Relaxed point defects in SrTiO3 (R3c)

Each is one defect in a periodic cell, named by the atoms that it adds and removes. Nearby atoms may have rearranged, and its site needn't be the most stable one. Unless it was free, the lattice is the bulk crystal's, which may come from another functional.

One O vacancy (O35Sr12Ti12, charge +2), loosely relaxed in r2SCAN:
59
Lattice="-2.765 1.5964 -9.0305 -5.53 -6.3855 -4.5152 -8.2951 4.7892 0" pbc="T T T"
Ti -8.281 -4.795 -13.48
Sr -11.021 -3.203 -12.409
O -8.386 -3.167 -12.427
O -12.48 -0.69 -12.269
O -15.183 -0.66 -12.22
Ti -8.269 -1.647 -11.272
O -6.875 -2.605 -10.22
O -12.465 2.257 -10.174
O -9.68 -2.394 -10.11
O -8.218 -0.062 -10.089
Sr -10.969 -0.007 -10.122
Sr -5.5 0.035 -10.135
O -9.661 2.356 -10.136
O -12.489 -2.204 -10.041
Ti -11.072 -3.135 -8.955
Ti -8.269 1.513 -9.035
Ti -5.537 -3.066 -8.899
O -6.895 -4.094 -7.967
O -12.489 0.683 -7.983
O -5.547 -1.598 -7.89
O -9.683 0.791 -7.881
Sr -11.06 3.185 -7.86
O -8.324 3.193 -7.857
O -11.01 -1.616 -7.816
Sr -8.339 -1.583 -7.81
O -6.927 0.81 -7.843
O -4.161 0.799 -7.846
Ti -8.295 4.646 -6.836
Ti -11.06 0.018 -6.737
Ti -5.539 0.079 -6.675
O -11.056 1.645 -5.67
Sr -11.041 -3.202 -5.646
O -8.288 -3.198 -5.587
O -12.442 -0.794 -5.589
O -9.686 -0.777 -5.598
O -6.916 -0.812 -5.614
O -4.168 -0.778 -5.609
Sr -8.306 1.564 -5.579
O -5.588 1.634 -5.609
Sr -2.858 1.616 -5.581
Sr -5.529 -3.18 -5.543
O -9.65 4.143 -5.532
Ti -8.286 -1.586 -4.46
Ti -2.756 -1.553 -4.46
O -4.15 -2.432 -3.365
O -8.255 0.042 -3.39
Sr -11.044 0.058 -3.423
O -6.922 -2.369 -3.318
Sr -5.527 0.002 -3.338
O -2.841 -0.025 -3.312
O -9.688 2.411 -3.332
O -6.926 2.431 -3.328
O -4.159 2.395 -3.341
Sr -8.288 4.742 -3.247
Ti -8.283 1.56 -2.214
Ti -2.764 1.592 -2.218
O -4.146 0.807 -1.061
O -1.386 0.764 -1.112
O -8.27 3.142 -1.003

One Ti vacancy (O36Sr12Ti11, charge -4), loosely relaxed in r2SCAN:
59
Lattice="-2.765 1.5964 -9.0305 -5.53 -6.3855 -4.5152 -8.2951 4.7892 0" pbc="T T T"
O -8.505 -3.148 -12.431
O -12.343 -0.923 -12.356
O -15.176 -0.556 -12.338
Ti -8.33 -1.593 -11.237
O -9.691 -2.191 -10.233
Sr -8.407 -4.717 -10.054
O -7.011 -2.585 -10.133
Sr -11.077 -0.132 -10.057
O -13.625 0.017 -10.098
O -8.09 -0.002 -10.078
Sr -5.531 0.004 -10.119
O -9.83 2.141 -10.084
O -12.573 2.563 -10.088
Ti -5.527 -3.179 -8.975
Ti -8.29 1.615 -8.997
Ti -2.761 1.591 -8.998
O -8.506 3.261 -7.953
Sr -8.433 -1.635 -7.925
O -5.81 -1.622 -7.903
O -4.068 0.609 -7.863
O -6.832 0.992 -7.865
Sr -11.04 3.21 -7.856
O -6.736 -4.216 -7.81
O -9.431 -3.876 -7.782
O -11.207 -1.429 -7.824
O -9.537 0.706 -7.789
O -12.332 1.052 -7.808
Sr -5.549 3.189 -7.67
Ti -8.277 -4.793 -6.748
Ti -11.038 -0.008 -6.743
Ti -5.541 0.01 -6.718
Ti -8.304 4.79 -6.725
Sr -11.029 -3.195 -5.849
O -7.148 3.877 -5.689
Sr -5.544 -3.207 -5.6
O -9.773 -0.982 -5.582
O -4.264 -1.038 -5.628
O -7.057 -0.682 -5.641
O -12.535 -0.624 -5.587
O -5.376 1.439 -5.644
O -9.835 4.188 -5.628
O -8.086 -3.245 -5.506
O -10.806 1.6 -5.532
Sr -8.172 1.635 -5.526
Ti -8.294 -1.615 -4.472
Ti -2.763 -1.614 -4.472
O -6.786 -2.134 -3.354
O -8.525 0 -3.355
Sr -5.513 0.136 -3.396
Sr -8.146 4.691 -3.421
O -4.015 -2.543 -3.349
Sr -11.073 -0.007 -3.334
O -2.954 -0.017 -3.349
O -9.592 2.586 -3.302
O -6.908 2.182 -3.233
Ti -8.261 1.575 -2.226
O -1.463 0.574 -1.068
O -4.263 0.926 -1.105
O -8.082 3.161 -1.02

One interstitial O atom (O37Sr12Ti12, charge -2), loosely relaxed in r2SCAN:
61
Lattice="-2.765 1.5964 -9.0305 -5.53 -6.3855 -4.5152 -8.2951 4.7892 0" pbc="T T T"
Ti -8.318 -4.769 -13.51
O -8.363 -3.134 -12.476
Sr -11.089 -3.174 -12.352
O -12.461 -0.871 -12.433
O -15.243 -0.726 -12.316
Ti -13.862 -1.57 -11.203
Ti -8.29 -1.637 -11.185
O -13.228 2.865 -10.72
O -9.481 2.436 -10.266
O -9.758 -2.4 -10.187
Sr -10.999 -0.169 -10.163
Sr -8.333 -4.758 -10.055
O -7.144 -2.545 -10.057
O -8.238 -0.017 -10.077
O -13.673 0.059 -10.146
Sr -5.612 0.219 -10.034
O -11.695 1.976 -9.464
Ti -13.615 1.753 -9.152
Ti -8.347 1.667 -9.006
O -5.562 -1.538 -7.955
O -6.951 -4.017 -7.887
O -11.128 -1.555 -7.916
Sr -8.284 -1.584 -7.861
O -9.705 0.781 -7.877
O -9.702 -3.886 -7.789
Sr -13.831 -1.535 -7.848
O -6.934 0.868 -7.787
O -4.178 0.873 -7.822
O -8.429 3.21 -7.822
Sr -11.044 3.326 -7.663
O -12.612 0.759 -7.618
Ti -8.256 -4.711 -6.764
Ti -11.098 0.049 -6.781
Ti -5.557 0.035 -6.699
O -8.187 -3.182 -5.577
Sr -5.55 -3.149 -5.595
O -12.421 -0.902 -5.579
O -4.194 -0.851 -5.647
O -9.686 -0.85 -5.638
O -6.937 -0.755 -5.586
O -10.989 1.589 -5.565
O -6.972 3.934 -5.629
O -9.73 4.159 -5.576
Sr -8.331 1.599 -5.531
O -5.497 1.565 -5.525
Ti -8.335 -1.595 -4.46
Ti -2.769 -1.598 -4.369
Ti -5.619 3.17 -4.397
Sr -11.143 -0.102 -3.481
O -9.56 2.625 -3.451
O -4.151 -2.411 -3.354
O -6.935 -2.296 -3.315
O -8.451 0.019 -3.308
Sr -5.59 0.002 -3.32
O -2.937 0.042 -3.341
O -6.923 2.409 -3.343
Ti -8.551 1.482 -2.001
O -1.359 0.745 -1.163
Sr -5.586 3.174 -1.096
O -4.095 0.879 -0.967
O -8.34 3.103 -0.972

One interstitial O atom (O37Sr12Ti12, charge -1, atomic moments summing to 0.9 μB), loosely relaxed in r2SCAN:
61
Lattice="-2.765 1.5964 -9.0305 -5.53 -6.3855 -4.5152 -8.2951 4.7892 0" pbc="T T T"
Ti -8.315 -4.761 -13.502
O -8.357 -3.138 -12.454
Sr -11.087 -3.175 -12.352
O -12.458 -0.841 -12.423
O -15.243 -0.728 -12.317
Ti -8.299 -1.628 -11.183
O -13.138 2.805 -10.641
O -9.498 2.442 -10.276
O -9.758 -2.396 -10.175
Sr -11.012 -0.16 -10.172
O -13.7 0.045 -10.128
O -8.249 -0.014 -10.074
O -7.13 -2.538 -10.042
Sr -5.606 0.205 -10.025
O -11.782 2.033 -9.551
Ti -13.735 1.68 -9.056
Ti -8.344 1.664 -9.005
O -6.942 -4.009 -7.889
O -11.125 -1.552 -7.917
Sr -8.307 -1.576 -7.855
O -5.577 -1.553 -7.932
O -9.758 0.824 -7.911
O -9.701 -3.899 -7.798
Sr -13.834 -1.55 -7.845
O -6.956 0.861 -7.789
O -4.182 0.854 -7.828
O -8.417 3.22 -7.844
Sr -11.056 3.327 -7.677
O -12.62 0.764 -7.64
Ti -11.102 0.045 -6.771
Ti -8.27 -4.723 -6.749
Ti -5.561 0.033 -6.694
Ti -8.332 4.806 -6.69
O -9.678 -0.828 -5.655
O -8.204 -3.182 -5.579
Sr -5.549 -3.156 -5.577
O -12.421 -0.886 -5.576
O -4.198 -0.854 -5.623
O -6.936 -0.76 -5.588
O -11.007 1.587 -5.565
Sr -8.331 1.604 -5.555
O -6.966 3.936 -5.634
O -9.729 4.129 -5.586
O -5.505 1.569 -5.531
Sr -2.807 1.616 -5.549
Ti -8.326 -1.589 -4.466
Ti -2.767 -1.599 -4.378
Ti -5.606 3.177 -4.406
Sr -11.129 -0.106 -3.471
O -9.555 2.594 -3.44
O -4.107 -2.43 -3.305
O -6.918 -2.3 -3.32
O -8.423 0.031 -3.326
Sr -5.568 0.001 -3.326
O -2.906 0.035 -3.34
O -6.931 2.414 -3.333
Ti -8.434 1.552 -2.096
O -1.363 0.755 -1.153
Sr -5.565 3.19 -1.089
O -4.098 0.866 -0.987
O -8.321 3.121 -0.993

One interstitial Sr atom (O36Sr13Ti12, charge +2), loosely relaxed in r2SCAN:
61
Lattice="-2.765 1.5964 -9.0305 -5.53 -6.3855 -4.5152 -8.2951 4.7892 0" pbc="T T T"
Ti -16.509 0.007 -13.456
O -15.188 -0.731 -12.362
O -8.33 -3.226 -12.335
O -12.409 -0.901 -12.346
Ti -8.391 -1.664 -11.28
O -9.817 -2.397 -10.16
Sr -11.064 -0.064 -10.105
O -13.765 -0.002 -10.125
O -12.648 2.68 -10.088
O -7.138 -2.588 -10.008
O -8.557 -0.048 -10.032
O -9.777 2.361 -10.042
Sr -6.435 -0.498 -9.392
Ti -13.832 1.52 -8.973
Ti -8.404 1.621 -8.926
Sr -13.633 -1.504 -7.993
O -4.236 0.664 -8.043
O -12.428 0.797 -7.913
Sr -5.546 3.083 -7.905
Sr -11.153 3.198 -7.9
O -8.338 3.23 -7.924
O -6.885 -4.072 -7.842
O -9.672 -3.961 -7.843
O -11.111 -1.628 -7.819
O -9.731 0.84 -7.764
Sr -8.544 -1.682 -7.694
O -7.07 0.837 -7.657
O -5.671 -1.73 -7.626
Ti -8.293 -4.738 -6.751
Ti -8.281 4.756 -6.753
Ti -11.082 0.003 -6.682
Ti -5.566 -0.038 -6.602
O -9.771 4.009 -5.726
O -6.856 -5.437 -5.585
O -8.344 -3.17 -5.627
Sr -5.561 -3.224 -5.6
O -12.451 -0.712 -5.564
O -11.153 1.606 -5.576
Sr -8.318 1.571 -5.599
O -5.43 1.591 -5.638
Sr -2.761 1.57 -5.584
O -9.715 -0.794 -5.539
O -4.217 -0.832 -5.54
O -7.024 3.902 -5.54
O -6.953 -0.712 -5.448
Ti -11.041 3.184 -4.585
Ti -5.532 3.135 -4.505
Ti -8.318 -1.617 -4.427
O -9.511 2.4 -3.552
O -2.74 0.086 -3.493
O -6.882 -2.435 -3.396
O -6.82 2.172 -3.369
Sr -5.445 -0.089 -3.271
Sr -11.067 0.053 -3.278
O -8.406 -0.106 -3.188
O -4.035 -2.375 -3.089
Ti -8.192 1.516 -2.275
Sr -1.881 -1.153 -1.773
O -8.017 3.255 -1.182
O -4.106 0.608 -1.081
Sr -5.525 3.184 -1.075

One interstitial Sr atom (O36Sr13Ti12, charge +3, atomic moments summing to 0.9 μB), loosely relaxed in r2SCAN:
61
Lattice="-2.765 1.5964 -9.0305 -5.53 -6.3855 -4.5152 -8.2951 4.7892 0" pbc="T T T"
Ti -16.504 0.01 -13.447
O -12.445 -0.842 -12.351
O -8.329 -3.219 -12.344
O -15.217 -0.749 -12.336
Ti -8.404 -1.652 -11.276
O -9.78 -2.427 -10.142
Sr -11.062 -0.057 -10.109
O -13.767 -0.017 -10.102
O -9.725 2.369 -10.078
O -12.624 2.629 -10.087
O -7.11 -2.61 -9.967
O -8.58 -0.062 -10.018
Sr -6.441 -0.499 -9.388
Ti -13.782 1.525 -8.978
Ti -8.421 1.622 -8.913
O -4.27 0.713 -8.088
Sr -13.612 -1.535 -8.014
O -12.454 0.769 -7.882
Sr -5.563 3.105 -7.888
Sr -11.147 3.22 -7.902
O -8.303 3.241 -7.944
O -9.684 -3.977 -7.832
O -6.921 -4.023 -7.827
O -11.092 -1.621 -7.831
O -9.771 0.881 -7.778
Sr -8.552 -1.674 -7.671
O -7.094 0.799 -7.65
O -5.632 -1.723 -7.644
Ti -8.281 4.765 -6.753
Ti -11.085 0.007 -6.673
Ti -5.576 -0.034 -6.596
O -6.794 -5.406 -5.677
O -9.74 3.967 -5.725
Sr -11.081 -3.173 -5.584
O -8.385 -3.19 -5.598
Sr -5.559 -3.198 -5.589
O -9.695 -0.772 -5.558
O -4.191 -0.821 -5.566
O -12.433 -0.748 -5.551
O -11.179 1.597 -5.563
Sr -8.311 1.576 -5.592
O -5.442 1.578 -5.629
Sr -2.767 1.557 -5.584
O -6.979 3.912 -5.58
O -6.931 -0.764 -5.458
Ti -11.035 3.188 -4.587
Ti -5.53 3.149 -4.511
Ti -8.328 -1.613 -4.426
O -2.734 0.093 -3.505
O -9.516 2.377 -3.545
O -6.911 -2.459 -3.374
O -6.832 2.218 -3.382
Sr -5.47 -0.087 -3.276
Sr -11.056 0.053 -3.292
O -8.363 -0.096 -3.209
O -4.053 -2.382 -3.067
Ti -8.185 1.525 -2.279
Ti -2.839 1.634 -2.205
Sr -1.896 -1.149 -1.779
O -8.052 3.237 -1.168
O -4.063 0.571 -1.081

One interstitial Ti atom (O36Sr12Ti13, charge +4), loosely relaxed in r2SCAN:
61
Lattice="-2.765 1.5964 -9.0305 -5.53 -6.3855 -4.5152 -8.2951 4.7892 0" pbc="T T T"
Sr -10.991 -3.037 -12.434
O -8.329 -3.262 -12.286
O -12.344 -0.811 -12.312
O -15.093 -0.694 -12.335
Ti -8.296 -1.587 -11.216
O -9.755 -2.31 -10.183
O -9.692 2.284 -10.159
O -12.464 2.39 -10.159
Sr -8.237 -4.724 -10.12
O -6.965 -2.529 -10.125
Sr -11.062 0.015 -10.116
O -8.166 0.017 -10.055
Sr -5.521 0.028 -10.134
O -13.792 -0.07 -9.984
Ti -13.787 1.556 -9.081
Ti -11.126 -3.147 -8.974
Ti -8.254 1.643 -8.988
Ti -11.03 6.263 -8.977
Sr -8.59 -1.508 -8.1
O -5.87 -1.39 -8.073
O -11.121 -1.505 -7.97
O -6.739 1.154 -7.88
O -8.395 3.269 -7.935
O -9.55 -3.808 -7.828
Sr -13.79 -1.565 -7.808
O -9.581 0.804 -7.806
O -12.398 0.947 -7.769
Sr -11.067 3.117 -7.816
O -3.96 0.659 -7.705
O -6.722 -3.773 -7.616
Ti -8.312 -4.769 -6.757
Ti -5.49 0.319 -6.798
Ti -10.999 -0.008 -6.732
Ti -8.376 4.719 -6.728
Ti -6.396 -2.103 -6.489
O -7.23 -0.591 -5.955
O -4.794 -1.305 -5.769
O -9.839 3.999 -5.703
Sr -11.063 -3.174 -5.595
O -7.929 -3.083 -5.596
O -12.414 -0.944 -5.639
O -9.751 -0.949 -5.608
Sr -8.329 1.638 -5.596
O -6.984 3.843 -5.61
O -10.958 1.51 -5.476
O -5.365 1.522 -5.441
Sr -5.091 -3.705 -5.184
Ti -8.376 -1.552 -4.393
Ti -10.948 3.126 -4.363
O -2.799 0.107 -3.454
O -6.783 -2.249 -3.389
O -8.311 0.076 -3.441
O -4.032 -2.43 -3.27
Sr -11 -0.078 -3.254
Sr -5.485 -0.026 -3.31
O -6.833 2.412 -3.259
O -9.59 2.551 -3.322
Ti -8.204 1.58 -2.165
O -4.144 0.96 -1.131
O -1.367 0.68 -1.046
O -8.242 3.079 -0.969

O in place of one Sr atom (O37Sr11Ti12, charge -2), loosely relaxed in r2SCAN:
60
Lattice="-2.765 1.5964 -9.0305 -5.53 -6.3855 -4.5152 -8.2951 4.7892 0" pbc="T T T"
O -8.461 -3.18 -12.426
Sr -11.107 -3.116 -12.418
O -12.413 -0.842 -12.405
O -15.135 -0.743 -12.39
Ti -8.3 -1.683 -11.185
Ti -13.882 -1.542 -11.202
O -6.844 -2.435 -10.204
O -9.658 2.281 -10.186
O -13.618 -0.036 -10.074
Sr -11.052 0.042 -10.104
O -8.103 -0.01 -10.099
Sr -5.542 -0.016 -10.149
O -12.401 2.452 -10.075
O -9.677 -2.186 -9.992
Ti -5.557 -3.194 -8.963
Ti -8.275 1.584 -8.961
Ti -11.059 -3.08 -8.911
Ti -2.808 1.581 -8.922
O -4.081 0.449 -8.195
O -11.274 -1.577 -7.87
O -5.67 -1.601 -7.905
O -9.624 0.698 -7.911
O -8.389 3.189 -7.89
O -6.842 -4.033 -7.822
Sr -8.257 -1.599 -7.831
O -12.395 0.925 -7.797
O -6.838 0.92 -7.767
Sr -11.022 3.17 -7.845
O -9.681 -3.816 -7.714
Ti -8.313 -4.751 -6.766
Ti -11.071 0.033 -6.651
Ti -5.439 -0.009 -6.742
O -4.562 1.625 -6.246
O -4.155 -1.03 -5.708
O -9.672 -0.942 -5.702
O -6.84 3.865 -5.705
Sr -5.551 -3.204 -5.568
O -6.91 -0.832 -5.626
O -10.859 1.549 -5.572
Sr -8.27 1.631 -5.574
O -9.592 3.959 -5.55
O -8.15 -3.264 -5.536
Sr -11.037 -3.176 -5.541
O -12.426 -0.689 -5.55
O -5.628 1.423 -5.252
Ti -8.264 -1.574 -4.457
Ti -2.792 -1.532 -4.46
O -4.135 -2.482 -3.416
O -8.395 0.017 -3.411
O -6.913 2.341 -3.397
O -6.89 -2.292 -3.266
Sr -11.065 0.002 -3.301
O -2.892 -0.033 -3.328
O -9.682 2.47 -3.269
Sr -8.352 4.822 -3.316
Sr -5.512 -0.06 -3.238
Ti -8.281 1.653 -2.197
O -1.364 0.678 -1.161
O -8.046 3.2 -1.166
O -4.135 0.857 -1.059

O in place of one Sr atom (O37Sr11Ti12, charge -4), loosely relaxed in r2SCAN:
60
Lattice="-2.765 1.5964 -9.0305 -5.53 -6.3855 -4.5152 -8.2951 4.7892 0" pbc="T T T"
O -8.149 -2.985 -12.545
Sr -11.156 -3.04 -12.377
O -15.153 -0.765 -12.431
O -12.397 -0.784 -12.257
Ti -8.295 -1.69 -11.227
Ti -13.863 -1.519 -11.16
O -9.793 -2.281 -10.176
Sr -5.6 -0.012 -10.183
O -12.543 2.436 -10.165
O -6.959 -2.421 -10.073
Sr -11.071 0.008 -10.083
O -13.742 -0.043 -10.042
O -8.248 -0.026 -10.032
O -9.789 2.28 -10.025
Ti -8.241 1.57 -8.953
Ti -5.562 -3.139 -8.916
Ti -2.999 1.488 -8.658
O -4.074 -0.1 -8.349
O -11.098 -1.546 -7.896
O -12.305 0.921 -7.904
O -6.701 0.931 -7.921
O -8.272 3.217 -7.904
O -9.589 -3.833 -7.812
O -5.758 -1.711 -7.775
Sr -8.299 -1.569 -7.81
O -6.748 -4.134 -7.666
O -9.493 0.761 -7.723
Sr -10.878 3.024 -7.743
O -4.046 1.713 -7.067
Ti -5.212 0.205 -6.822
Ti -8.271 -4.781 -6.733
Ti -11.132 -0.056 -6.658
O -7.035 -0.763 -5.651
O -12.533 -0.737 -5.704
Sr -5.532 -3.144 -5.574
O -4.212 -0.904 -5.599
O -9.677 3.911 -5.642
O -8.249 -3.236 -5.52
O -9.792 -0.922 -5.538
O -11.043 1.553 -5.518
Sr -8.249 1.601 -5.541
O -6.982 3.909 -5.547
O -5.72 1.508 -5.362
Ti -8.243 -1.52 -4.471
Ti -2.76 -1.542 -4.455
Ti -5.469 3.137 -4.478
O -8.329 0.054 -3.383
O -9.616 2.467 -3.356
O -6.855 -2.27 -3.325
O -4.086 -2.333 -3.263
Sr -11.104 -0.017 -3.301
Sr -5.521 0.001 -3.346
O -2.766 -0.014 -3.297
Sr -8.289 4.776 -3.292
O -6.802 2.363 -3.208
Ti -8.281 1.666 -2.135
O -4.277 0.851 -1.199
O -8.144 3.242 -1.185
Sr -5.555 3.207 -1.042
O -1.546 0.659 -0.896

O in place of one Sr atom (O37Sr11Ti12, charge -3, atomic moments summing to 0.9 μB), loosely relaxed in r2SCAN:
60
Lattice="-2.765 1.5964 -9.0305 -5.53 -6.3855 -4.5152 -8.2951 4.7892 0" pbc="T T T"
O -8.146 -3.011 -12.544
O -15.117 -0.754 -12.455
Sr -11.15 -3.073 -12.385
O -12.375 -0.803 -12.266
Ti -8.288 -1.678 -11.218
Ti -13.86 -1.52 -11.17
O -9.789 -2.342 -10.211
Sr -5.607 0.011 -10.168
O -6.946 -2.412 -10.073
O -13.722 -0.022 -10.06
Sr -11.06 0.004 -10.086
O -12.524 2.476 -10.126
O -8.276 -0.045 -10.027
O -9.776 2.294 -10.031
Ti -5.562 -3.146 -8.918
Ti -8.261 1.579 -8.95
Ti -2.889 1.556 -8.774
O -4.096 0.036 -8.269
O -11.078 -1.548 -7.908
O -12.317 0.913 -7.894
O -6.733 0.917 -7.903
O -8.279 3.214 -7.898
O -9.608 -3.852 -7.811
O -5.73 -1.686 -7.769
Sr -8.303 -1.581 -7.814
Sr -10.912 3.054 -7.751
O -6.763 -4.112 -7.687
O -9.521 0.771 -7.723
O -3.985 1.576 -7.111
Ti -8.284 -4.772 -6.754
Ti -11.12 -0.045 -6.66
Ti -5.353 0.122 -6.735
O -12.535 -0.758 -5.694
O -7.015 -0.754 -5.654
Sr -11.066 -3.186 -5.565
Sr -5.537 -3.16 -5.577
O -4.236 -0.914 -5.574
O -9.685 3.927 -5.644
O -8.254 -3.229 -5.528
O -9.783 -0.911 -5.54
O -11.051 1.554 -5.521
Sr -8.277 1.607 -5.535
O -6.982 3.912 -5.544
O -5.723 1.505 -5.394
Ti -8.251 -1.539 -4.458
Ti -5.492 3.15 -4.474
Ti -2.762 -1.542 -4.449
O -8.331 0.044 -3.364
O -9.617 2.465 -3.354
O -6.844 -2.281 -3.34
O -4.084 -2.34 -3.251
Sr -11.077 0.004 -3.286
Sr -5.526 0.004 -3.328
O -2.758 -0.014 -3.292
Sr -8.296 4.785 -3.307
O -6.813 2.371 -3.217
Ti -8.285 1.663 -2.139
O -4.253 0.829 -1.179
O -8.158 3.242 -1.16
O -1.511 0.684 -0.914

O in place of one Sr atom (O37Sr11Ti12, charge +1, atomic moments summing to 0.9 μB), loosely relaxed in r2SCAN:
60
Lattice="-2.765 1.5964 -9.0305 -5.53 -6.3855 -4.5152 -8.2951 4.7892 0" pbc="T T T"
O -8.286 -3.101 -12.496
Sr -11.082 -3.153 -12.396
O -15.079 -0.723 -12.447
O -12.367 -0.853 -12.308
Ti -8.296 -1.675 -11.221
Sr -5.559 -0.026 -10.189
O -12.483 2.368 -10.174
O -6.913 -2.436 -10.114
O -9.74 -2.262 -10.125
Sr -11.052 0.028 -10.124
O -8.211 -0.011 -10.057
O -9.711 2.32 -10.113
O -13.688 -0.095 -10.028
Ti -13.871 1.488 -9.031
Ti -8.267 1.599 -9.002
Ti -11.082 -3.07 -8.928
O -5.555 -1.523 -7.974
Sr -8.332 -1.651 -7.905
O -11.178 -1.547 -7.931
Sr -11.059 3.167 -7.857
O -8.35 3.216 -7.907
O -9.662 -3.843 -7.754
O -9.607 0.756 -7.795
O -12.374 0.931 -7.842
O -6.788 0.926 -7.817
O -6.805 -4.003 -7.731
O -3.984 0.892 -7.489
Ti -8.333 -4.765 -6.79
Ti -5.662 -0.201 -6.75
Ti -11.035 0.07 -6.714
Ti -8.407 4.776 -6.726
O -3.822 1.616 -6.25
O -12.527 -0.807 -5.713
O -9.702 3.921 -5.652
Sr -5.546 -3.243 -5.576
O -4.275 -1.026 -5.61
O -9.757 -0.926 -5.613
O -6.992 -0.695 -5.634
O -5.126 1.522 -5.624
Sr -8.381 1.615 -5.556
O -6.925 3.782 -5.646
O -8.204 -3.217 -5.53
O -11.009 1.514 -5.51
Ti -13.739 -1.529 -4.546
Ti -2.844 -1.521 -4.477
Ti -8.351 -1.651 -4.413
O -8.373 0.024 -3.378
O -6.841 2.304 -3.365
Sr -8.381 4.788 -3.376
O -4.078 -2.401 -3.279
O -6.846 -2.278 -3.34
Sr -11.081 0.002 -3.313
Sr -5.531 -0.03 -3.284
O -2.815 0.008 -3.335
O -9.627 2.484 -3.32
Ti -8.347 1.573 -2.217
O -4.19 0.842 -1.109
Sr -5.539 3.162 -1.07
O -1.462 0.658 -0.996
O -8.334 3.131 -0.934

O in place of one Ti atom (O37Sr12Ti11, charge -2), loosely relaxed in r2SCAN:
60
Lattice="-2.765 1.5964 -9.0305 -5.53 -6.3855 -4.5152 -8.2951 4.7892 0" pbc="T T T"
Ti -8.284 -4.774 -13.524
O -8.398 -3.064 -12.489
O -12.426 -0.8 -12.426
Sr -11.042 -3.145 -12.306
O -15.209 -0.52 -12.336
Ti -8.318 -1.643 -11.21
O -9.659 -2.297 -10.244
O -12.535 2.576 -10.18
O -6.973 -2.538 -10.115
Sr -11.101 -0.216 -10.065
Sr -5.526 0.039 -10.13
O -13.689 0.054 -10.077
O -9.785 2.173 -10.146
Sr -8.376 -4.722 -10.029
O -8.105 -0.018 -9.992
Ti -5.546 -3.241 -8.973
Ti -8.336 1.621 -8.99
O -5.699 -1.476 -7.957
O -8.516 3.317 -8.029
Sr -13.75 -1.619 -7.918
Sr -8.429 -1.613 -7.913
O -12.325 1.098 -7.854
Sr -11.076 3.258 -7.86
O -6.693 -4.082 -7.754
O -11.236 -1.415 -7.847
O -9.569 0.781 -7.797
O -9.361 -3.806 -7.733
O -4.108 0.794 -7.736
O -6.841 1.095 -7.691
Ti -5.602 -0.056 -6.771
Ti -11.078 -0.014 -6.758
Ti -8.343 4.79 -6.787
Ti -8.299 -4.776 -6.707
Sr -10.972 -3.161 -5.766
O -7.099 4.028 -5.792
O -9.726 -0.904 -5.653
O -7.024 -0.748 -5.685
O -9.815 4.139 -5.693
Sr -5.522 -3.193 -5.579
O -4.246 -0.954 -5.606
O -12.528 -0.648 -5.625
Sr -8.38 1.594 -5.632
O -10.92 1.607 -5.505
O -8.102 -3.261 -5.428
O -5.322 1.337 -5.198
O -6.217 2.352 -4.585
Ti -8.299 -1.6 -4.464
Ti -2.759 -1.58 -4.496
Sr -11.095 0 -3.358
O -2.806 0.039 -3.376
O -8.469 0.066 -3.423
O -9.434 2.592 -3.396
O -3.97 -2.406 -3.266
O -6.841 -2.166 -3.289
Sr -5.426 -0.146 -3.222
O -6.539 2.036 -3.185
Ti -8.358 1.519 -2.2
O -1.424 0.613 -1.068
O -4.198 0.856 -1.094
O -8.083 3.159 -1.052

O in place of one Ti atom (O37Sr12Ti11, charge -4), loosely relaxed in r2SCAN:
60
Lattice="-2.765 1.5964 -9.0305 -5.53 -6.3855 -4.5152 -8.2951 4.7892 0" pbc="T T T"
O -12.481 -0.897 -12.557
O -8.505 -3.209 -12.35
O -15.145 -0.628 -12.32
Ti -8.296 -1.59 -11.217
O -12.077 -2.232 -10.512
O -6.87 -2.56 -10.207
O -8.021 0.083 -10.19
O -13.562 -0.022 -10.096
Sr -5.488 -0.031 -10.113
Sr -8.435 -4.645 -10.01
O -9.481 -2.151 -10.026
Sr -10.993 -0.059 -9.997
O -9.741 2.232 -10.034
O -12.469 2.526 -10.041
Ti -13.782 1.618 -8.983
Ti -8.278 1.591 -8.989
Ti -11.031 6.357 -8.932
O -6.791 -4.163 -7.86
Sr -8.355 -1.658 -7.851
O -5.76 -1.636 -7.915
O -9.568 0.635 -7.888
O -4.061 0.594 -7.907
O -6.859 0.869 -7.863
Sr -5.509 3.082 -7.891
O -11.292 -1.464 -7.763
O -12.358 1.021 -7.753
Sr -11.014 3.192 -7.836
O -8.443 3.153 -7.762
O -9.473 -3.904 -7.739
Sr -13.784 -1.547 -7.71
Ti -11.046 -0.033 -6.733
Ti -5.522 -0.023 -6.68
Ti -8.316 4.775 -6.674
Sr -11.03 -3.192 -5.84
O -9.659 -0.911 -5.661
O -5.369 1.47 -5.708
O -9.976 4.296 -5.654
Sr -5.525 -3.201 -5.563
O -4.262 -1.038 -5.623
O -6.958 -0.742 -5.578
Sr -8.221 1.417 -5.587
O -10.748 1.636 -5.577
O -8.047 -3.238 -5.534
O -12.464 -0.595 -5.487
O -7.631 3.687 -5.206
Ti -11.018 3.183 -4.493
Ti -8.327 -1.667 -4.428
O -4.03 -2.562 -3.419
Sr -5.506 0.051 -3.383
O -6.865 -2.249 -3.284
Sr -11.044 -0.025 -3.321
O -8.493 -0.047 -3.313
O -2.951 -0.043 -3.282
O -9.576 2.571 -3.296
O -6.836 2.075 -3.218
Ti -8.225 1.6 -2.25
Ti -2.767 1.591 -2.222
O -1.389 0.612 -1.073
O -8.053 3.201 -1.062
O -4.171 0.975 -0.976
